Relaxed point defects in Zr4GaC3 (P63/mmc)

Each is one defect in a periodic cell, named by the atoms that it adds and removes. Nearby atoms may have rearranged, and its site needn't be the most stable one. Unless it was free, the lattice is the bulk crystal's, which may come from another functional.

Rh in place of one C atom (C41Ga14RhZr56), relaxed in r2SCAN:
112
Lattice="-8.3695 -2.8993 0 6.6956 -5.7986 0 0 0 24.8342" pbc="T T T"
Zr -1.674 -6.765 1.296
Zr 1.673 -6.767 1.299
Zr -6.694 -3.865 1.301
Zr -3.346 -3.866 1.299
Zr -0.002 -3.865 1.301
Zr 3.348 -3.868 1.301
Zr -1.675 -0.965 1.299
C 0.002 -7.731 2.768
C -5.022 -4.831 2.769
C -1.675 -4.83 2.768
C 1.675 -4.832 2.769
C 5.021 -4.834 2.768
C -3.348 -1.933 2.772
C 0 -1.934 2.769
Zr -3.347 -5.8 3.931
Zr -0.001 -5.799 3.931
Zr 3.348 -5.799 3.936
Zr -8.369 -2.898 3.931
Zr -5.021 -2.899 3.936
Zr -1.674 -2.899 3.936
Zr 1.674 -2.899 3.935
Ga -1.674 -6.765 6.199
Ga 1.653 -6.755 6.199
Ga -6.701 -3.865 6.197
Ga -3.346 -3.889 6.199
Ga 0.002 -3.871 6.197
Ga 3.352 -3.861 6.197
Ga -1.655 -0.953 6.199
Zr -1.673 -8.694 8.466
Zr -3.345 -5.801 8.466
Zr -0.003 -5.8 8.466
Zr 3.35 -5.799 8.455
Zr -5.022 -2.897 8.455
Zr -1.675 -2.901 8.455
Zr 1.674 -2.899 8.452
C 0.002 -7.73 9.633
C -5.021 -4.83 9.629
C -1.676 -4.831 9.633
C 1.675 -4.834 9.629
C 5.022 -4.834 9.633
C -3.348 -1.933 9.634
C -0.002 -1.933 9.629
Zr -1.674 -6.765 11.114
Zr 1.677 -6.764 11.086
Zr -6.697 -3.865 11.081
Zr -3.35 -3.864 11.086
Zr 0 -3.867 11.081
Zr 3.349 -3.865 11.081
Zr -1.674 -0.97 11.086
C -1.671 -8.685 12.433
C -3.338 -5.808 12.433
C -0.013 -5.803 12.433
C 3.373 -5.789 12.415
C -5.043 -2.882 12.415
C -1.679 -2.926 12.415
C 1.674 -2.899 12.382
Zr 0.017 -7.736 13.738
Zr -5.028 -4.815 13.688
Zr -1.678 -4.815 13.738
Zr 1.692 -4.835 13.688
Zr 5.009 -4.845 13.738
Zr -3.348 -1.933 13.718
Zr -0.012 -1.947 13.688
C -6.69 -3.866 15.124
C -0.003 -3.861 15.124
C 3.345 -3.871 15.124
C 1.733 -6.714 15.193
C -3.422 -3.84 15.193
C -1.659 -1.043 15.193
Rh -1.674 -6.765 16.241
Zr 1.674 -2.899 16.211
Zr 3.462 -5.785 16.339
Zr -1.719 -3.005 16.339
Zr -5.09 -2.807 16.339
Zr -3.75 -5.586 16.564
Zr 0.385 -5.557 16.564
Zr 0.017 -0.455 16.564
Ga -0.184 -7.587 18.597
Ga -1.707 -5.064 18.597
Ga 5.239 -4.745 18.597
Ga -5.769 -4.454 18.61
Ga 2.375 -4.375 18.61
Ga 0.046 -2.769 18.61
Ga -3.348 -1.933 18.575
Zr -3.377 -5.81 20.856
Zr 0.005 -5.767 20.856
Zr 3.366 -5.795 20.865
Zr -8.345 -2.919 20.856
Zr -5.034 -2.886 20.865
Zr -1.679 -2.917 20.865
Zr 1.674 -2.899 20.974
C -1.674 -6.765 22.016
C 1.679 -6.75 22.014
C -3.363 -3.868 22.014
C -1.664 -0.978 22.014
C -0.016 -3.874 22.079
C 3.363 -3.875 22.079
C -6.695 -3.848 22.079
Zr -0.004 -7.728 23.501
Zr -5.016 -4.828 23.521
Zr -1.675 -4.837 23.501
Zr 1.675 -4.839 23.521
Zr 5.027 -4.83 23.501
Zr -3.348 -1.933 23.503
Zr -0.007 -1.93 23.521
C -1.674 -8.696 24.823
C -3.346 -5.8 24.823
C -0.002 -5.799 24.823
C 3.353 -5.802 24.82
C -5.021 -2.894 24.82
C -1.679 -2.902 24.82
C 1.674 -2.899 24.83

Ir in place of one Zr atom (C42Ga14IrZr55), relaxed in r2SCAN:
112
Lattice="-8.3695 -2.8993 0 6.6956 -5.7986 0 0 0 24.8342" pbc="T T T"
C -3.343 -5.793 0.033
C 0 -5.787 0.031
C 3.34 -5.805 0.031
C -8.369 -2.899 0.044
C -5.019 -2.904 0.033
C -1.679 -2.897 0.033
C 1.685 -2.903 0.031
Zr -1.672 -6.785 1.367
Zr 1.651 -6.776 1.361
Zr -6.713 -3.855 1.367
Zr -3.347 -3.865 1.354
Zr 3.371 -3.879 1.361
Zr 0.002 -3.839 1.361
Zr -1.656 -0.955 1.367
C 0.008 -7.723 2.772
C -5.024 -4.829 2.835
C -1.674 -4.836 2.835
C 1.675 -4.831 2.84
C 5.013 -4.829 2.772
C -3.343 -1.931 2.835
C 0.003 -1.942 2.772
Ir -8.369 -2.899 3.861
Zr -3.323 -5.826 3.994
Zr -0.014 -5.824 3.987
Zr 3.378 -5.798 3.987
Zr -5.058 -2.905 3.993
Zr -1.66 -2.864 3.993
Zr 1.66 -2.873 3.987
Ga -1.642 -7.066 6.129
Ga -6.971 -3.74 6.13
Ga -1.424 -0.79 6.129
Ga 1.656 -6.765 6.209
Ga -3.348 -3.863 6.199
Ga 3.36 -3.883 6.209
Ga 0.011 -3.846 6.208
Zr -3.339 -5.809 8.42
Zr 0.004 -5.802 8.421
Zr 3.356 -5.794 8.421
Zr -5.032 -2.896 8.421
Zr -1.662 -2.886 8.421
Zr 1.673 -2.895 8.42
Zr -8.366 -2.897 8.529
C 0.015 -7.721 9.627
C -5.011 -4.836 9.583
C -1.669 -4.822 9.583
C 1.678 -4.83 9.589
C 5.012 -4.824 9.627
C -3.352 -1.934 9.584
C 0.005 -1.945 9.627
Zr -1.668 -6.755 11.087
Zr 1.678 -6.763 11.071
Zr -6.686 -3.87 11.087
Zr -3.344 -3.864 11.066
Zr 0.003 -3.864 11.071
Zr 3.351 -3.863 11.071
Zr -1.678 -0.967 11.087
C -3.345 -5.794 12.391
C 0.004 -5.796 12.394
C 3.351 -5.796 12.394
C -8.366 -2.897 12.398
C -5.016 -2.898 12.391
C -1.672 -2.899 12.391
C 1.678 -2.898 12.394
Zr 0.005 -7.73 13.709
Zr -5.017 -4.831 13.707
Zr -1.67 -4.829 13.707
Zr 1.677 -4.83 13.707
Zr 5.025 -4.829 13.709
Zr -3.346 -1.932 13.707
Zr 0.002 -1.932 13.709
C -1.671 -6.763 15.184
C 1.677 -6.763 15.183
C -6.692 -3.863 15.184
C -3.344 -3.864 15.183
C 0.004 -3.864 15.183
C 3.351 -3.864 15.183
C -1.67 -0.965 15.184
Zr 0.004 -5.796 16.349
Zr 3.351 -5.797 16.349
Zr 1.678 -2.898 16.349
Zr -3.344 -5.796 16.35
Zr -8.366 -2.897 16.351
Zr -5.018 -2.898 16.35
Zr -1.671 -2.897 16.35
Ga 0.004 -7.725 18.631
Ga -5.02 -4.828 18.63
Ga -1.674 -4.833 18.63
Ga 1.676 -4.831 18.63
Ga 5.018 -4.832 18.631
Ga -3.343 -1.932 18.63
Ga 0.006 -1.936 18.631
Zr -3.349 -5.799 20.907
Zr 0 -5.797 20.905
Zr 3.349 -5.799 20.905
Zr -8.369 -2.898 20.904
Zr -5.021 -2.896 20.907
Zr -1.671 -2.9 20.906
Zr 1.676 -2.898 20.905
C -1.675 -6.763 22.083
C 1.672 -6.764 22.08
C -6.692 -3.864 22.083
C -3.347 -3.865 22.072
C 0.003 -3.863 22.08
C 3.35 -3.868 22.08
C -1.674 -0.968 22.083
Zr -0.001 -7.732 23.545
Zr 5.025 -4.833 23.544
Zr 0.001 -1.93 23.545
Zr -5.028 -4.829 23.559
Zr -1.671 -4.839 23.559
Zr 1.675 -4.831 23.556
Zr -3.341 -1.927 23.559

Ir in place of one Ga atom (C42Ga13IrZr56, net moment 0.8 μB), relaxed in r2SCAN:
112
Lattice="-8.3695 -2.8993 0 6.6956 -5.7986 0 0 0 24.8342" pbc="T T T"
C -3.348 -5.796 0.005
C 0.004 -5.797 0.005
C 3.349 -5.798 0.009
C -5.019 -2.899 0.009
C -1.672 -2.897 0.009
C 1.676 -2.898 0.006
C 0.002 -0.001 0.005
Zr -1.672 -6.764 1.292
Zr 1.676 -6.767 1.317
Zr -6.689 -3.872 1.327
Zr -3.343 -3.863 1.318
Zr 0.006 -3.857 1.326
Zr 3.341 -3.864 1.326
Zr -1.675 -0.964 1.317
C 0.017 -7.739 2.762
C -5.03 -4.845 2.808
C -1.672 -4.814 2.762
C 1.668 -4.815 2.806
C 5.009 -4.84 2.761
C -3.346 -1.932 2.809
C 0.02 -1.934 2.807
Zr -1.675 -8.655 3.931
Zr -3.308 -5.817 3.933
Zr -0.033 -5.821 3.931
Zr 3.325 -5.8 3.967
Zr -5.006 -2.918 3.97
Zr -1.662 -2.876 3.969
Zr 1.676 -2.898 4.014
Ir -1.67 -6.763 6.207
Ga 1.401 -6.822 6.209
Ga -3.152 -4.074 6.209
Ga -0.251 -4.132 6.209
Ga 3.7 -3.955 6.209
Ga -6.801 -3.515 6.209
Ga -1.591 -0.689 6.209
Zr -5.005 -2.918 8.449
Zr -1.661 -2.876 8.45
Zr 1.676 -2.898 8.405
Zr -1.674 -8.655 8.487
Zr -3.308 -5.817 8.486
Zr -0.031 -5.82 8.488
Zr 3.326 -5.8 8.451
C -5.029 -4.845 9.61
C 1.669 -4.814 9.612
C -3.345 -1.932 9.61
C 0.02 -1.933 9.611
C 0.018 -7.739 9.657
C -1.672 -4.814 9.657
C 5.01 -4.84 9.657
Zr -1.671 -6.763 11.127
Zr 1.677 -6.767 11.102
Zr -6.689 -3.871 11.092
Zr -3.342 -3.863 11.101
Zr 0.007 -3.857 11.093
Zr 3.342 -3.864 11.092
Zr -1.674 -0.963 11.102
C -3.347 -5.796 12.414
C 0.005 -5.796 12.414
C 3.349 -5.798 12.41
C -8.367 -2.9 12.413
C -5.018 -2.899 12.409
C -1.671 -2.897 12.41
C 1.676 -2.898 12.412
Zr 0.004 -7.732 13.73
Zr -5.019 -4.831 13.727
Zr -1.671 -4.829 13.73
Zr 1.677 -4.831 13.727
Zr 5.022 -4.831 13.73
Zr -3.345 -1.932 13.728
Zr 0.003 -1.932 13.727
C -1.671 -6.764 15.195
C 1.677 -6.764 15.193
C -6.693 -3.864 15.194
C -3.345 -3.864 15.193
C 0.002 -3.864 15.194
C 3.35 -3.865 15.194
C -1.672 -0.966 15.193
Zr -3.345 -5.797 16.361
Zr 0.003 -5.797 16.361
Zr 3.35 -5.797 16.362
Zr -8.367 -2.898 16.361
Zr -5.019 -2.898 16.362
Zr -1.671 -2.898 16.362
Zr 1.677 -2.898 16.362
Ga 0.003 -7.73 18.627
Ga -5.019 -4.827 18.626
Ga -1.673 -4.83 18.627
Ga 1.678 -4.833 18.626
Ga 5.025 -4.832 18.626
Ga -3.345 -1.932 18.627
Ga -0.002 -1.933 18.626
Zr -3.346 -5.797 20.892
Zr 0.002 -5.797 20.892
Zr 3.35 -5.797 20.891
Zr -8.367 -2.898 20.892
Zr -5.019 -2.898 20.891
Zr -1.672 -2.898 20.891
Zr 1.676 -2.898 20.891
C -1.672 -6.764 22.058
C 1.677 -6.764 22.059
C -6.693 -3.865 22.059
C -3.346 -3.864 22.06
C 0.002 -3.864 22.059
C 3.35 -3.865 22.059
C -1.673 -0.966 22.06
Zr 0.003 -7.732 23.523
Zr -5.02 -4.831 23.527
Zr -1.671 -4.829 23.523
Zr 1.676 -4.831 23.526
Zr 5.022 -4.831 23.523
Zr -3.346 -1.932 23.525
Zr 0.002 -1.932 23.527

Ir in place of one C atom (C41Ga14IrZr56), relaxed in r2SCAN:
112
Lattice="-8.3695 -2.8993 0 6.6956 -5.7986 0 0 0 24.8342" pbc="T T T"
Zr -1.674 -6.765 1.295
Zr 1.673 -6.767 1.297
Zr -6.694 -3.865 1.3
Zr -3.346 -3.866 1.297
Zr -0.002 -3.864 1.3
Zr 3.347 -3.868 1.3
Zr -1.675 -0.965 1.297
C 0.002 -7.731 2.767
C -5.022 -4.831 2.769
C -1.675 -4.83 2.767
C 1.675 -4.832 2.769
C 5.021 -4.834 2.767
C -3.348 -1.933 2.771
C 0 -1.934 2.769
Zr -3.347 -5.8 3.93
Zr -0.001 -5.799 3.93
Zr 3.348 -5.799 3.935
Zr -8.369 -2.898 3.93
Zr -5.021 -2.899 3.935
Zr -1.674 -2.899 3.935
Zr 1.674 -2.899 3.935
Ga -1.674 -6.765 6.199
Ga 1.652 -6.755 6.199
Ga -6.702 -3.863 6.198
Ga -3.346 -3.89 6.199
Ga 0.001 -3.873 6.198
Ga 3.353 -3.861 6.198
Ga -1.654 -0.952 6.199
Zr -1.673 -8.694 8.468
Zr -3.345 -5.801 8.468
Zr -0.003 -5.8 8.468
Zr 3.35 -5.799 8.457
Zr -5.022 -2.897 8.457
Zr -1.675 -2.901 8.457
Zr 1.674 -2.899 8.453
C 0.002 -7.73 9.636
C -5.021 -4.83 9.631
C -1.676 -4.831 9.636
C 1.675 -4.834 9.631
C 5.021 -4.835 9.636
C -3.348 -1.933 9.636
C -0.002 -1.933 9.631
Zr -1.674 -6.765 11.117
Zr 1.676 -6.764 11.089
Zr -6.697 -3.863 11.083
Zr -3.349 -3.865 11.089
Zr -0.002 -3.868 11.083
Zr 3.351 -3.866 11.083
Zr -1.674 -0.968 11.089
C -1.671 -8.684 12.438
C -3.337 -5.808 12.438
C -0.013 -5.803 12.438
C 3.374 -5.789 12.418
C -5.043 -2.881 12.418
C -1.679 -2.927 12.418
C 1.674 -2.899 12.382
Zr 0.009 -7.732 13.748
Zr -5.031 -4.812 13.687
Zr -1.678 -4.824 13.748
Zr 1.696 -4.835 13.687
Zr 5.017 -4.84 13.748
Zr -0.013 -1.951 13.687
Zr -3.348 -1.933 13.718
C -6.687 -3.872 15.12
C 0.001 -3.855 15.12
C 3.338 -3.87 15.12
C 1.743 -6.71 15.195
C -3.43 -3.833 15.195
C -1.661 -1.054 15.195
Ir -1.674 -6.765 16.2
Zr 1.674 -2.899 16.205
Zr 3.47 -5.786 16.337
Zr -1.724 -3.011 16.337
Zr -5.094 -2.8 16.337
Zr -3.776 -5.574 16.574
Zr 0.409 -5.54 16.574
Zr 0.02 -0.483 16.574
Ga -0.198 -7.573 18.595
Ga -1.712 -5.083 18.595
Ga 5.258 -4.74 18.595
Ga -5.839 -4.416 18.607
Ga 2.443 -4.332 18.607
Ga 0.049 -2.849 18.607
Ga -3.348 -1.933 18.572
Zr -3.379 -5.813 20.854
Zr 0.003 -5.764 20.854
Zr 3.367 -5.795 20.861
Zr -8.342 -2.919 20.854
Zr -5.034 -2.885 20.861
Zr -1.68 -2.917 20.861
Zr 1.674 -2.899 20.976
C -1.674 -6.765 22.014
C 1.679 -6.75 22.009
C -3.363 -3.868 22.009
C -1.664 -0.979 22.009
C -0.016 -3.874 22.081
C 3.363 -3.876 22.081
C -6.694 -3.848 22.081
Zr -0.004 -7.728 23.499
Zr -5.016 -4.828 23.519
Zr -1.675 -4.837 23.499
Zr 1.675 -4.839 23.519
Zr 5.027 -4.83 23.499
Zr -3.348 -1.933 23.5
Zr -0.007 -1.93 23.519
C -1.674 -8.696 24.822
C -3.346 -5.8 24.822
C -0.002 -5.8 24.822
C 3.353 -5.802 24.818
C -5.021 -2.893 24.818
C -1.679 -2.902 24.818
C 1.674 -2.899 24.83

Sc in place of one Zr atom (C42Ga14ScZr55), relaxed in r2SCAN:
112
Lattice="-8.3695 -2.8993 0 6.6956 -5.7986 0 0 0 24.8342" pbc="T T T"
C 0 0 0.005
Zr -1.675 -6.774 1.313
Zr 1.675 -6.765 1.293
Zr -6.703 -3.86 1.313
Zr -3.348 -3.866 1.295
Zr -0.001 -3.867 1.293
Zr 3.347 -3.864 1.293
Zr -1.665 -0.963 1.313
C 0.011 -7.73 2.781
C -5.03 -4.821 2.757
C -1.679 -4.845 2.757
C 1.674 -4.832 2.753
C 5.015 -4.823 2.781
C -3.334 -1.931 2.757
C -0.004 -1.943 2.781
Zr -3.358 -5.799 3.923
Zr 0.006 -5.81 3.917
Zr 3.354 -5.787 3.917
Zr -5.017 -2.89 3.923
Zr -1.668 -2.908 3.923
Zr 1.661 -2.899 3.917
Sc 0 0 3.999
Ga 1.701 -6.695 6.211
Ga -1.699 -6.373 6.215
Ga -6.344 -4.04 6.215
Ga -3.348 -3.866 6.211
Ga 0.047 -3.924 6.211
Ga 3.274 -3.878 6.211
Ga -2.001 -1.184 6.215
Zr 0 0 8.434
Zr -3.362 -5.788 8.489
Zr 0.004 -5.794 8.497
Zr 3.342 -5.798 8.497
Zr -5.006 -2.892 8.489
Zr -1.676 -2.917 8.489
Zr 1.676 -2.905 8.497
C -0.014 -7.744 9.626
C 5.04 -4.838 9.626
C -0.004 -1.914 9.626
C -5.025 -4.826 9.668
C -1.677 -4.838 9.668
C 1.674 -4.832 9.669
C -3.341 -1.932 9.668
Zr -1.676 -6.768 11.109
Zr 1.677 -6.765 11.12
Zr -6.697 -3.863 11.109
Zr -3.348 -3.866 11.119
Zr -0.002 -3.868 11.12
Zr 3.347 -3.863 11.12
Zr -1.67 -0.967 11.109
C -3.347 -5.801 12.429
C -0.001 -5.8 12.426
C 3.349 -5.798 12.426
C -5.024 -2.899 12.429
C -1.672 -2.897 12.429
C 1.673 -2.898 12.426
C 0 0 12.426
Zr -0.001 -7.731 13.736
Zr -5.021 -4.831 13.739
Zr -1.675 -4.832 13.739
Zr 1.674 -4.832 13.738
Zr 5.021 -4.833 13.736
Zr -3.347 -1.934 13.739
Zr 0.001 -1.933 13.736
C -1.673 -6.765 15.204
C 1.675 -6.765 15.206
C -6.696 -3.867 15.204
C -3.348 -3.866 15.204
C -0.001 -3.866 15.206
C 3.348 -3.865 15.206
C -1.675 -0.966 15.204
Zr -3.347 -5.799 16.37
Zr 0 -5.799 16.369
Zr 3.348 -5.798 16.369
Zr -5.022 -2.899 16.37
Zr -1.674 -2.899 16.37
Zr 1.674 -2.899 16.369
Zr 0 0 16.365
Ga -0.01 -7.738 18.625
Ga -5.026 -4.836 18.625
Ga -1.668 -4.834 18.625
Ga 1.674 -4.832 18.625
Ga 5.032 -4.837 18.625
Ga -3.349 -1.927 18.625
Ga -0.001 -1.921 18.625
Zr -3.348 -5.799 20.878
Zr -0.001 -5.799 20.879
Zr 3.349 -5.799 20.879
Zr -5.022 -2.899 20.878
Zr -1.674 -2.899 20.878
Zr 1.674 -2.898 20.879
Zr 0 0 20.885
C -1.674 -6.765 22.05
C 1.675 -6.765 22.047
C -6.695 -3.866 22.05
C -3.348 -3.866 22.046
C -0.001 -3.867 22.047
C 3.347 -3.865 22.047
C -1.674 -0.967 22.05
Zr 0 -7.732 23.512
Zr -5.023 -4.83 23.51
Zr -1.675 -4.835 23.51
Zr 1.674 -4.832 23.507
Zr 5.022 -4.832 23.512
Zr -3.345 -1.932 23.51
Zr 0 -1.933 23.512
C -3.347 -5.8 24.824
C 0 -5.801 24.825
C 3.35 -5.798 24.825
C -5.024 -2.899 24.824
C -1.673 -2.898 24.824
C 1.672 -2.898 24.825

Sc in place of one Ga atom (C42Ga13ScZr56, net moment 1.5 μB), relaxed in r2SCAN:
112
Lattice="-8.3695 -2.8993 0 6.6956 -5.7986 0 0 0 24.8342" pbc="T T T"
Zr -1.672 -6.764 1.253
Zr 1.687 -6.768 1.291
Zr -6.688 -3.868 1.283
Zr -3.348 -3.853 1.291
Zr 0.003 -3.858 1.283
Zr 3.344 -3.868 1.283
Zr -1.681 -0.973 1.291
C 0.019 -7.736 2.711
C -1.675 -4.813 2.712
C 5.01 -4.843 2.712
C -5.035 -4.821 2.755
C 1.692 -4.822 2.754
C 0.002 -1.95 2.756
C -3.345 -1.932 2.805
Zr -3.361 -5.79 3.84
Zr 0.016 -5.788 3.839
Zr 0.004 -0.015 3.841
Zr 3.375 -5.783 3.959
Zr -5.045 -2.883 3.959
Zr -1.671 -2.928 3.96
Zr 1.677 -2.898 3.952
Sc -1.668 -6.761 6.209
Ga 1.476 -6.634 6.209
Ga -3.356 -4.103 6.209
Ga -0.013 -4.07 6.209
Ga 3.539 -3.785 6.209
Ga -6.865 -3.747 6.209
Ga -1.47 -0.847 6.209
Zr 3.375 -5.783 8.46
Zr -5.046 -2.883 8.459
Zr -1.671 -2.928 8.459
Zr 1.677 -2.898 8.467
Zr -3.361 -5.79 8.578
Zr 0.016 -5.788 8.579
Zr 0.003 -0.015 8.578
C -3.346 -1.932 9.614
C 0.019 -7.736 9.707
C -5.035 -4.821 9.664
C -1.676 -4.813 9.707
C 1.692 -4.822 9.664
C 5.01 -4.843 9.707
C 0.002 -1.95 9.663
Zr 1.687 -6.768 11.128
Zr -6.688 -3.868 11.136
Zr -3.348 -3.853 11.128
Zr 0.003 -3.858 11.136
Zr 3.344 -3.867 11.136
Zr -1.681 -0.973 11.128
Zr -1.672 -6.764 11.166
C -3.348 -5.794 12.45
C 0.006 -5.797 12.45
C 3.349 -5.8 12.444
C -5.017 -2.898 12.444
C -1.674 -2.896 12.444
C 1.676 -2.898 12.448
C 0.001 -0.002 12.45
Zr 0.004 -7.73 13.756
Zr -5.019 -4.83 13.752
Zr -1.672 -4.829 13.756
Zr 1.676 -4.832 13.752
Zr 5.023 -4.832 13.756
Zr -3.346 -1.932 13.75
Zr 0.001 -1.932 13.752
C -1.672 -6.764 15.22
C 1.675 -6.764 15.218
C -6.693 -3.864 15.218
C -3.345 -3.865 15.218
C 0.002 -3.865 15.218
C 3.35 -3.865 15.218
C -1.672 -0.964 15.218
Zr -3.346 -5.797 16.381
Zr 0.002 -5.797 16.381
Zr 3.349 -5.798 16.38
Zr -8.367 -2.898 16.381
Zr -5.019 -2.898 16.38
Zr -1.672 -2.897 16.38
Zr 1.676 -2.898 16.379
Ga 0.01 -7.731 18.626
Ga -5.024 -4.832 18.626
Ga -1.674 -4.824 18.626
Ga 1.677 -4.828 18.626
Ga 5.019 -4.836 18.626
Ga -3.346 -1.932 18.626
Ga 0.005 -1.935 18.626
Zr -3.346 -5.797 20.871
Zr 0.002 -5.797 20.872
Zr 3.35 -5.798 20.873
Zr -8.367 -2.898 20.871
Zr -5.018 -2.898 20.873
Zr -1.672 -2.897 20.873
Zr 1.676 -2.898 20.874
C -1.672 -6.764 22.033
C 1.676 -6.764 22.035
C -6.693 -3.864 22.035
C -3.345 -3.865 22.035
C 0.002 -3.865 22.035
C 3.35 -3.865 22.035
C -1.672 -0.964 22.035
Zr 0.004 -7.731 23.497
Zr -5.019 -4.83 23.5
Zr -1.672 -4.829 23.497
Zr 1.677 -4.832 23.5
Zr 5.023 -4.832 23.497
Zr -3.345 -1.932 23.503
Zr 0.001 -1.932 23.5
C -3.348 -5.794 24.803
C 0.006 -5.797 24.803
C 3.349 -5.8 24.809
C -5.017 -2.898 24.809
C -1.673 -2.896 24.809
C 1.676 -2.898 24.805
C 0.001 -0.003 24.803

Sc in place of one C atom (C41Ga14ScZr56), relaxed in r2SCAN:
112
Lattice="-8.3695 -2.8993 0 6.6956 -5.7986 0 0 0 24.8342" pbc="T T T"
C -3.346 -5.799 0.014
C 0.002 -5.796 0.014
C 3.351 -5.797 0.016
C -8.365 -2.899 0.014
C -5.019 -2.898 0.016
C -1.671 -2.898 0.016
C 1.677 -2.898 0.013
Zr -1.671 -6.764 1.311
Zr 1.677 -6.765 1.318
Zr -6.694 -3.863 1.317
Zr -3.344 -3.864 1.318
Zr 0.002 -3.866 1.317
Zr 3.352 -3.865 1.317
Zr -1.672 -0.965 1.318
C 0.003 -7.731 2.779
C -5.02 -4.831 2.78
C -1.671 -4.83 2.779
C 1.677 -4.83 2.781
C 5.023 -4.831 2.779
C -3.345 -1.932 2.783
C 0.003 -1.932 2.78
Zr -1.671 -8.695 3.936
Zr -3.344 -5.798 3.936
Zr 0.001 -5.798 3.936
Zr 3.35 -5.797 3.94
Zr -5.019 -2.898 3.94
Zr -1.671 -2.898 3.94
Zr 1.676 -2.898 3.938
Ga -1.672 -6.764 6.178
Ga 1.667 -6.759 6.176
Ga -6.698 -3.863 6.174
Ga -3.345 -3.875 6.176
Ga 0.004 -3.869 6.174
Ga 3.354 -3.861 6.174
Ga -1.663 -0.959 6.176
Zr -1.671 -8.695 8.419
Zr -3.345 -5.798 8.419
Zr 0.001 -5.797 8.419
Zr 3.352 -5.796 8.405
Zr -5.021 -2.897 8.405
Zr -1.672 -2.9 8.405
Zr 1.676 -2.898 8.401
C 0.002 -7.732 9.573
C -5.018 -4.83 9.579
C -1.67 -4.829 9.573
C 1.676 -4.832 9.579
C 5.022 -4.83 9.573
C -3.346 -1.931 9.578
C 0.001 -1.93 9.579
Zr -1.672 -6.763 11.047
Zr 1.689 -6.756 11.023
Zr -6.693 -3.874 11.024
Zr -3.358 -3.857 11.023
Zr 0.011 -3.859 11.024
Zr 3.341 -3.859 11.024
Zr -1.672 -0.979 11.023
C 3.359 -5.789 12.344
C -5.031 -2.894 12.344
C -1.669 -2.91 12.344
C 1.676 -2.898 12.345
C -1.668 -8.686 12.353
C -3.339 -5.806 12.353
C -0.009 -5.799 12.353
Zr 0.068 -7.765 13.618
Zr 4.961 -4.87 13.618
Zr -1.674 -4.756 13.618
Zr -5.011 -4.839 13.651
Zr 1.664 -4.834 13.651
Zr -3.345 -1.931 13.656
Zr 0.005 -1.919 13.651
C 1.657 -6.775 15.096
C -3.326 -3.875 15.096
C -0.02 -3.857 15.116
C 3.355 -3.887 15.115
C -6.676 -3.848 15.116
C -1.672 -0.943 15.096
Zr -3.402 -5.762 16.303
Zr 0.06 -5.767 16.305
Zr 3.328 -5.806 16.281
Zr -5 -2.913 16.281
Zr -1.668 -2.874 16.282
Zr 1.676 -2.898 16.271
Zr 0 -0.064 16.305
Sc -1.677 -6.76 18.548
Ga 0.877 -7.306 18.613
Ga 4.957 -5.815 18.613
Ga -5.106 -5.024 18.597
Ga 1.553 -4.664 18.597
Ga -2.493 -4.278 18.613
Ga -3.35 -1.929 18.601
Ga 0.211 -1.913 18.597
Zr -3.375 -5.777 20.945
Zr 0.035 -5.782 20.943
Zr 3.316 -5.808 20.914
Zr -4.992 -2.924 20.914
Zr -1.663 -2.862 20.913
Zr 1.676 -2.899 20.919
Zr 0 -0.034 20.943
C -1.671 -6.764 22.062
C 1.671 -6.773 22.1
C -6.676 -3.865 22.078
C -3.334 -3.865 22.101
C 3.342 -3.879 22.078
C -0.006 -3.85 22.078
C -1.676 -0.956 22.1
Zr 0.008 -7.733 23.536
Zr -5.019 -4.83 23.546
Zr -1.672 -4.825 23.536
Zr 1.678 -4.832 23.545
Zr 5.02 -4.835 23.536
Zr -3.345 -1.932 23.542
Zr 0.001 -1.932 23.545
